Relaxed point defects in Mg2CuAlSe4 (Pmn21)

Each is one defect in a periodic cell, named by the atoms that it adds and removes. Nearby atoms may have rearranged, and its site needn't be the most stable one. Unless it was free, the lattice is the bulk crystal's, which may come from another functional.

Al in place of one Cu atom (Al7Cu5Mg12Se24, charge +1, atomic moments summing to 0.5 μB), relaxed in r2SCAN:
48
Lattice="0 7.0465 -6.6775 8.1409 0 -6.6775 -8.1409 -7.0465 -6.6775" pbc="T T T"
Se -0.018 -1.053 -17.525
Al 0.002 1.172 -16.706
Se -0.01 -5.877 -14.295
Se -4.065 1.04 -14.253
Se 4.106 1.044 -14.261
Se 0.013 1.082 -14.253
Se -2.31 -2.349 -14.153
Se 6.067 4.795 -14.081
Al -0.005 -1.317 -13.496
Al -4.231 -1.16 -13.353
Mg -2.093 -4.812 -13.321
Mg -2.076 2.342 -13.318
Mg 2.112 2.317 -13.312
Se -4.073 -1.101 -10.969
Se 4.108 -1.124 -10.978
Se 0.014 -1 -10.973
Se 4.041 5.936 -10.974
Se -2.011 2.299 -10.756
Se 2.04 2.294 -10.754
Se 6.133 2.251 -10.784
Se -2.006 -4.775 -10.74
Se 2.005 -4.777 -10.75
Mg -6.088 -2.327 -10.054
Mg 6.056 4.703 -10.075
Cu -4.074 -5.916 -10.016
Mg -2.037 -2.304 -10.032
Mg 2.072 -2.307 -10.034
Cu -4.061 1.143 -10.016
Cu 4.092 1.121 -10.016
Al 0.017 1.254 -10.022
Mg 2.018 4.761 -9.977
Se 4.031 1.026 -7.585
Se 0.008 1.121 -7.642
Se -5.838 -2.307 -7.462
Se -1.918 -2.268 -7.461
Se 2.06 -2.301 -7.463
Se 1.921 4.799 -7.398
Mg -6.088 -4.77 -6.652
Al -3.88 -1.151 -6.681
Al 4.038 -1.184 -6.69
Cu 0.087 -1.103 -6.655
Mg -2.019 2.327 -6.681
Mg 2.029 2.323 -6.669
Cu -0.083 5.991 -6.618
Se 0.008 -1.025 -4.231
Se 2.019 2.27 -4.091
Mg -2.001 -2.28 -3.294
Al 0.008 1.188 -3.343

Al in place of one Mg atom (Al13Cu12Mg23Se48, charge +1), relaxed in r2SCAN:
96
Lattice="8.1409 7.0465 -6.6775 -8.1409 7.0465 -6.6775 0 14.0931 6.6775" pbc="T T T"
Se -0.009 13.05 -10.914
Al -0.041 15.261 -10.053
Mg -2.039 11.781 -10.014
Mg 2.014 11.775 -9.992
Se 0.015 15.231 -7.667
Se 4.08 8.077 -7.573
Se -0.022 8.163 -7.619
Se -4.102 15.068 -7.572
Se 4.052 15.135 -7.597
Se -0.011 22.25 -7.624
Se -4.177 8.155 -7.525
Se -2.048 11.821 -7.429
Se 2.053 11.81 -7.422
Se -2.074 18.851 -7.414
Se 2.06 18.85 -7.449
Al -6.105 9.348 -6.675
Mg 2.039 9.342 -6.668
Al 4.055 12.915 -6.686
Cu 0.011 12.991 -6.67
Mg -2.062 16.373 -6.689
Cu -0.002 20 -6.666
Cu 0 27.067 -6.663
Mg -2.031 9.379 -6.649
Mg 6.068 9.377 -6.646
Al -4.042 12.873 -6.643
Mg 2.046 16.401 -6.644
Se -4.091 5.926 -4.279
Se 4.062 5.925 -4.279
Se -4.064 12.966 -4.266
Se 4.061 12.981 -4.292
Se -4.077 20.037 -4.264
Se 4.06 20.017 -4.292
Se -0.001 6.018 -4.22
Se -6.131 9.306 -4.238
Se -0.001 13.073 -4.237
Se -0.005 20.106 -4.231
Se -2.006 9.336 -4.083
Se 2.002 9.336 -4.087
Se 6.11 9.333 -4.082
Se -6.136 16.366 -4.089
Se -2.017 16.372 -4.107
Se 2.001 16.373 -4.076
Se 6.127 16.375 -4.096
Se -2.026 23.41 -4.077
Se 2.002 23.415 -4.09
Mg 2.017 4.733 -3.356
Cu -4.064 8.182 -3.353
Mg -2.031 4.751 -3.331
Al 0.004 8.239 -3.332
Cu 4.049 8.173 -3.332
Mg -6.123 11.805 -3.34
Mg -2.006 11.799 -3.307
Mg 2.019 11.804 -3.32
Mg 6.099 11.809 -3.312
Cu -4.071 15.232 -3.333
Cu 4.068 15.229 -3.334
Al -0.014 15.288 -3.334
Mg -6.116 18.829 -3.344
Mg -2.032 18.833 -3.338
Mg 2.019 18.841 -3.328
Mg 6.1 18.837 -3.334
Cu -4.093 22.285 -3.315
Al -0.008 22.323 -3.341
Cu 4.062 22.263 -3.339
Se 0.091 1.187 -0.888
Se 0.011 8.127 -0.938
Se -4.074 15.126 -0.894
Se 4.076 15.123 -0.894
Se -0.02 15.227 -0.935
Se -2.076 4.769 -0.757
Se -6.105 18.859 -0.757
Se 2.05 4.634 -0.71
Se -2.053 11.807 -0.734
Se 2.053 11.82 -0.736
Se -2.099 18.908 -0.747
Se 2.053 18.871 -0.747
Se 6.09 18.881 -0.75
Cu -0.013 5.883 0.018
Mg -2.044 9.334 0.002
Mg 2.039 9.35 0.012
Al -4.07 12.901 -0.009
Al 4.066 12.91 0.012
Cu -0.003 12.978 0.027
Mg -6.108 16.38 0.006
Mg -2.062 16.417 0.016
Mg 2.045 16.396 -0.023
Mg 6.095 16.402 0.012
Al -4.122 19.937 0.018
Al 4.066 19.95 -0.001
Cu -0.006 20.011 0.021
Se -0.008 6.008 2.45
Se -0.004 13.08 2.474
Se -2.003 16.373 2.612
Se 2.016 16.378 2.565
Al -0.008 8.237 3.337
Al 0.024 15.304 3.312

Mg in place of one Al atom (Al11Cu12Mg25Se48, charge -1), relaxed in r2SCAN:
96
Lattice="8.1409 7.0465 -6.6775 -8.1409 7.0465 -6.6775 0 14.0931 6.6775" pbc="T T T"
Se 0.003 12.928 -10.957
Mg -2 11.774 -10.021
Mg 2.004 11.772 -10.02
Mg 0.002 15.28 -10.038
Se -4.071 8.069 -7.59
Se 4.072 8.068 -7.589
Se 0.001 8.174 -7.629
Se -4.065 15.125 -7.577
Se 4.065 15.124 -7.577
Se 0.001 22.26 -7.626
Se 0.001 15.22 -7.508
Se -2.06 11.807 -7.43
Se 2.061 11.807 -7.429
Se -2.059 18.86 -7.441
Se 2.061 18.862 -7.441
Mg -2.056 9.349 -6.674
Mg 2.057 9.349 -6.673
Al -4.065 12.907 -6.688
Al 4.067 12.906 -6.687
Cu 0 12.967 -6.651
Mg -2.027 16.389 -6.66
Mg 2.027 16.39 -6.659
Cu 0 20.007 -6.668
Cu 0.002 27.023 -6.686
Mg -6.08 9.361 -6.65
Mg 6.082 9.359 -6.649
Se -4.076 5.919 -4.288
Se 4.079 5.917 -4.288
Se -4.053 13.012 -4.292
Se 4.055 13.011 -4.292
Se -4.07 20.007 -4.296
Se 4.072 20.006 -4.296
Se 0.002 6.013 -4.23
Se 0.002 13.052 -4.204
Se 0.002 20.105 -4.23
Se -1.994 9.325 -4.096
Se 1.995 9.322 -4.096
Se -6.005 9.382 -4.135
Se 6.008 9.382 -4.134
Se -6.14 16.369 -4.1
Se -2.009 16.39 -4.071
Se 2.011 16.387 -4.071
Se 6.141 16.371 -4.1
Se -2.021 23.392 -4.096
Se 2.024 23.389 -4.095
Mg -6.083 11.774 -3.36
Mg 6.085 11.773 -3.36
Mg -2.032 4.749 -3.336
Mg 2.035 4.748 -3.337
Cu -4.047 8.177 -3.338
Al 0 8.239 -3.347
Cu 4.049 8.176 -3.339
Mg -2.035 11.788 -3.336
Mg 2.037 11.786 -3.337
Cu -4.07 15.247 -3.333
Cu 4.074 15.246 -3.333
Al 0 15.284 -3.348
Mg -6.114 18.831 -3.345
Mg -2.023 18.845 -3.322
Mg 2.025 18.843 -3.322
Mg 6.116 18.833 -3.344
Cu -4.078 22.256 -3.346
Al 0.001 22.328 -3.348
Cu 4.083 22.254 -3.345
Se 0.001 1.112 -0.932
Se 0 8.168 -0.949
Se -4.072 15.121 -0.893
Se 4.073 15.121 -0.893
Se 0.001 15.208 -0.945
Se -2.061 4.776 -0.766
Se 2.062 4.779 -0.767
Se -2.061 11.809 -0.754
Se 2.062 11.81 -0.754
Se -6.062 18.849 -0.778
Se 6.065 18.848 -0.778
Se -2.055 18.86 -0.744
Se 2.057 18.862 -0.743
Cu 0 5.918 0.015
Mg -2.054 9.339 -0.003
Mg 2.055 9.34 -0.003
Al -4.078 12.894 -0.015
Al 4.08 12.893 -0.015
Cu 0 12.96 0.015
Mg -6.097 16.397 0.009
Mg -2.043 16.392 0.002
Mg 2.044 16.392 0.002
Mg 6.098 16.396 0.008
Al -4.07 19.953 -0.002
Cu 0 20.02 0.014
Al 4.074 19.952 -0.002
Se 0.001 6.004 2.453
Se 0.002 13.069 2.451
Se -2.005 16.374 2.581
Se 2.006 16.371 2.581
Al 0 8.221 3.331
Al 0 15.288 3.355
